Relaxed structures from a DFT study of a recoiling Ge atom in SiGe (F-43m); bonded to 4 Si, 144-atom cell at 0 K, 54° from pointing at a bonded neighbour, on a line that passes 1.3 Å from the Ge atom 3.7 Å ahead

They can include metastable forms, forms that only their symmetry keeps from distorting, and reference structures, such as a clean host or a free molecule. Many lattices were held, and may come from another functional. Learned potentials proposed many of the starting structures, and made any amorphous part.

A supercell after a recoil (72 Ge and 72 Si atoms), relaxed in r2SCAN:
144
Lattice="11.1062 -8.3296 -8.3296 11.1062 -8.3296 8.3296 -11.1062 -8.3296 8.3296" pbc="T T T"
Ge 9.851 -9.595 -6.789
Si 8.411 -8.262 -5.394
Si 11.43 -10.895 -5.247
Ge 7.022 -9.671 -4.037
Ge 9.885 -12.418 -3.934
Ge 15.068 -12.369 -3.881
Si 16.643 -13.797 -2.677
Si 5.631 -8.28 -2.65
Si 5.616 -13.835 -2.627
Si 11.344 -13.794 -2.594
Si 8.423 -11.026 -2.627
Ge 12.902 -12.33 -1.396
Ge 9.844 -15.195 -1.279
Ge 7.04 -12.457 -1.262
Ge 4.251 -9.689 -1.274
Ge 9.875 -9.67 -1.27
Ge 7.037 -6.904 -1.266
Ge 4.256 -4.121 -1.267
Ge 4.235 -15.233 -1.246
Ge 15.349 -15.234 -1.249
Si 11.313 -11.094 0.037
Si 0.107 -16.572 0.097
Si 5.641 -16.613 0.131
Si 11.176 -16.622 0.129
Si 16.736 -16.619 0.129
Si 13.947 -13.854 0.13
Si 2.851 -13.836 0.131
Si 8.441 -13.836 0.122
Si 0.066 -11.071 0.116
Si 5.643 -11.065 0.12
Si 2.862 -8.311 0.119
Si 8.441 -8.294 0.111
Si 0.088 -5.529 0.098
Si 5.638 -5.514 0.126
Si 2.89 -2.689 0.106
Ge 4.246 -17.972 1.542
Ge 9.775 -18.009 1.521
Ge 15.337 -18.002 1.509
Ge 1.474 -15.215 1.529
Ge 7.032 -15.22 1.51
Ge 12.565 -15.242 1.519
Ge 18.131 -15.228 1.509
Ge -1.334 -12.451 1.5
Ge 4.251 -12.45 1.509
Ge 15.348 -12.455 1.489
Ge 9.864 -12.438 1.463
Ge 1.47 -9.699 1.503
Ge 7.041 -9.677 1.498
Ge 12.59 -9.666 1.494
Ge -1.3 -6.994 1.477
Ge 4.253 -6.921 1.49
Ge 1.578 -4.126 1.52
Si -1.1 -3.945 1.688
Si 11.175 -19.395 2.901
Si 16.717 -19.377 2.914
Si 2.831 -16.612 2.935
Si 8.366 -16.64 2.916
Si 13.953 -16.618 2.906
Si 11.177 -13.851 2.893
Si 0.062 -13.835 2.89
Si 5.643 -13.832 2.898
Si 16.741 -13.831 2.889
Si -2.741 -11.067 2.868
Si 2.855 -11.075 2.904
Si 8.449 -11.062 2.867
Si 13.958 -11.075 2.887
Si 0.084 -8.333 2.908
Si 5.64 -8.296 2.892
Ge -2.73 -5.564 2.94
Si 2.9 -5.556 2.934
Si 5.504 -19.426 2.991
Ge 9.778 -20.782 4.286
Ge 15.345 -20.785 4.295
Ge 6.944 -18.014 4.31
Ge 12.568 -18.012 4.29
Ge -1.243 -15.261 4.315
Ge 4.255 -15.22 4.279
Ge 9.781 -15.247 4.275
Ge 15.356 -15.226 4.274
Ge -4.075 -12.471 4.288
Ge 1.452 -12.458 4.289
Ge 12.57 -12.463 4.276
Ge 7.041 -12.439 4.26
Ge -1.342 -9.697 4.274
Ge 4.244 -9.677 4.283
Ge 9.795 -9.655 4.271
Ge 1.462 -6.926 4.276
Ge 6.973 -6.872 4.292
Ge -4.149 -6.976 4.372
Ge 1.989 -18.129 4.653
Si 0.208 -16.686 5.643
Si 11.187 -11.055 5.646
Si 11.179 -22.164 5.673
Si 8.37 -19.401 5.665
Si 13.955 -19.397 5.679
Si 5.508 -16.685 5.726
Si 11.17 -16.627 5.67
Si -2.672 -13.86 5.676
Si 8.371 -13.874 5.651
Si 2.847 -13.847 5.669
Si 13.974 -13.834 5.665
Si -5.456 -11.065 5.673
Si 0.057 -11.071 5.678
Si 5.638 -11.069 5.662
Si -2.668 -8.296 5.705
Si 2.858 -8.296 5.684
Si 8.394 -8.264 5.657
Ge 6.946 -20.76 7.048
Si 3.985 -18.059 6.951
Ge 9.779 -18.025 7.046
Ge 6.969 -15.264 7.042
Ge 12.608 -15.259 7.035
Ge 9.789 -12.467 6.996
Ge 4.233 -12.45 7.048
Ge 12.57 -9.672 7.049
Ge 7.006 -9.648 7.042
Ge 9.769 -23.537 7.056
Ge 12.569 -20.785 7.068
Ge 1.472 -15.231 7.081
Ge -1.327 -12.456 7.087
Ge -4.078 -9.678 7.082
Ge 1.453 -9.682 7.063
Si 5.48 -19.333 8.338
Si 8.367 -22.144 8.434
Si 8.362 -16.655 8.419
Si 2.897 -16.619 8.439
Si 5.607 -13.855 8.434
Si 2.85 -11.065 8.448
Si 8.412 -11.049 8.434
Si 0.077 -13.839 8.456
Si -2.731 -11.078 8.489
Ge 6.946 -18.031 9.791
Ge -1.314 -15.22 9.847
Ge 1.464 -12.449 9.842
Ge 6.958 -12.432 9.82
Ge 4.238 -15.222 9.856
Ge -4.15 -12.444 9.896
Si 0.088 -16.613 11.215
Si 5.614 -16.635 11.222
Si -2.722 -13.839 11.234
Si 2.852 -13.834 11.234
Ge 4.237 -18.024 12.616
Ge 1.462 -15.225 12.616
Si 2.861 -16.613 13.998
